Relaxed structures: Fm-3m Ag(111) on Cmcm HfGe2(021)

9 cells of Ag(111) on 2 of HfGe2(021), with [2-31] along [100]; the film is strained by +0.2% and −3.0% in the plane and +1.3% along its normal. The learned potential PET-MAD placed the film on the substrate, for up to three pairs of terminations. DFT then relaxed up to 6 Å on each side of the interface, with the rest of the substrate held and the rest of the film rigid, and the same atoms of each slab alone.

The interface (Ag45Ge32Hf16), relaxed in r2SCAN+rVV10:
93
Lattice="-7.5595 0 0 1.8899 -8.3498 0 0 0 38.4" pbc="T T F"
Ge -3.776 -3.296 7.281
Ge 0.004 -3.296 7.281
Ge -3.775 -7.138 7.539
Ge 0.004 -7.138 7.539
Hf -5.669 -1.519 8.468
Hf -1.889 -1.519 8.468
Hf -5.671 -5.056 8.642
Hf -1.891 -5.056 8.642
Ge -5.667 -7.853 9.162
Ge -1.887 -7.853 9.162
Ge -3.781 -3.075 9.766
Ge -0.001 -3.075 9.766
Ge -3.781 -5.495 10.579
Ge -0.001 -5.495 10.579
Ge -5.669 -0.407 11.03
Ge -1.89 -0.407 11.03
Hf -5.671 -3.175 11.762
Hf -1.891 -3.175 11.762
Hf -5.671 -6.854 12.012
Hf -1.891 -6.854 12.012
Ge -3.78 -1.258 12.693
Ge 0 -1.258 12.693
Ge -3.78 -4.638 13.09
Ge 0 -4.638 13.09
Ge -3.78 -7.056 13.968
Ge 0 -7.056 13.968
Ge -5.67 -2.085 14.366
Ge -1.89 -2.085 14.366
Hf -1.893 -4.856 15.089
Hf -5.673 -4.849 15.088
Hf -3.791 -0.155 15.294
Hf -0.006 -0.153 15.297
Ge -3.771 -2.942 16.048
Ge -0.005 -2.942 16.04
Ge -3.776 -6.305 16.47
Ge -0.001 -6.308 16.474
Ge -5.673 -0.431 17.222
Ge -1.907 -0.434 17.195
Ge -5.672 -3.776 17.819
Ge -1.884 -3.804 17.871
Hf -5.663 -6.613 18.416
Hf -1.891 -6.626 18.441
Hf -3.778 -1.807 18.639
Hf -0.039 -1.798 18.604
Ge 0.053 -4.658 19.392
Ge -3.803 -4.615 19.414
Ge 0.006 -8.295 19.63
Ge -3.801 -8.332 19.664
Ag -6.348 -2.216 21.429
Ag -3.03 -6.025 21.544
Ag -5.735 -5.025 21.499
Ag -3.664 -3.175 21.596
Ag -1.531 -1.419 21.645
Ag -5.246 -7.786 21.713
Ag -0.33 -6.774 21.68
Ag -0.94 -4.07 21.674
Ag -4.18 -0.418 21.689
Ag -3.502 -7.552 23.997
Ag 1.319 -6.599 24.018
Ag -1.429 -5.678 24.014
Ag -4.138 -4.781 23.952
Ag 0.725 -3.838 23.957
Ag -2.043 -2.915 24.017
Ag -4.761 -1.991 23.974
Ag 0.079 -1.083 23.988
Ag -2.641 -0.123 24.018
Ag 0.858 -8.204 26.36
Ag -1.872 -7.276 26.36
Ag -4.601 -6.348 26.36
Ag 0.228 -5.421 26.36
Ag -2.502 -4.493 26.36
Ag -5.231 -3.565 26.36
Ag -0.402 -2.637 26.36
Ag -3.132 -1.71 26.36
Ag -5.861 -0.782 26.36
Ag -5.081 -7.925 28.733
Ag -0.251 -6.997 28.733
Ag -2.981 -6.069 28.733
Ag -5.711 -5.142 28.733
Ag -0.881 -4.214 28.733
Ag -3.611 -3.286 28.733
Ag -6.341 -2.358 28.733
Ag -1.511 -1.431 28.733
Ag -4.241 -0.503 28.733
Ag -3.46 -7.643 31.131
Ag 1.37 -6.715 31.131
Ag -1.36 -5.787 31.131
Ag -4.09 -4.859 31.131
Ag 0.74 -3.932 31.131
Ag -1.99 -3.004 31.131
Ag -4.72 -2.076 31.131
Ag 0.11 -1.148 31.131
Ag -2.62 -0.221 31.131

The strained slab of Fm-3m Ag(111) alone (Ag45), relaxed in r2SCAN+rVV10:
45
Lattice="-7.5595 0 0 1.8899 -8.3498 0 0 0 23.04" pbc="T T F"
Ag -5.748 -5.057 6.749
Ag -3.647 -3.204 6.749
Ag -6.378 -2.275 6.75
Ag -5.119 -7.841 6.754
Ag -0.288 -6.913 6.754
Ag -3.018 -5.987 6.75
Ag -0.919 -4.13 6.753
Ag -1.549 -1.346 6.75
Ag -4.277 -0.42 6.753
Ag -3.493 -7.567 9.146
Ag 1.336 -6.639 9.148
Ag -1.395 -5.71 9.148
Ag -4.124 -4.783 9.144
Ag 0.706 -3.857 9.144
Ag -2.025 -2.927 9.148
Ag -4.754 -2 9.146
Ag 0.077 -1.074 9.145
Ag -2.653 -0.144 9.146
Ag 0.861 -8.224 11.521
Ag -1.869 -7.297 11.521
Ag -4.599 -6.369 11.521
Ag 0.231 -5.441 11.521
Ag -2.499 -4.513 11.521
Ag -5.229 -3.586 11.521
Ag -0.399 -2.658 11.521
Ag -3.129 -1.73 11.521
Ag -5.859 -0.802 11.521
Ag -5.078 -7.945 13.893
Ag -0.249 -7.018 13.893
Ag -2.978 -6.09 13.893
Ag -5.708 -5.162 13.893
Ag -0.879 -4.234 13.893
Ag -3.608 -3.307 13.893
Ag -6.338 -2.379 13.893
Ag -1.509 -1.451 13.893
Ag -4.238 -0.523 13.893
Ag -3.457 -7.663 16.291
Ag 1.372 -6.735 16.291
Ag -1.358 -5.807 16.291
Ag -4.088 -4.88 16.291
Ag 0.742 -3.952 16.291
Ag -1.988 -3.024 16.291
Ag -4.717 -2.096 16.291
Ag 0.112 -1.169 16.291
Ag -2.618 -0.241 16.291
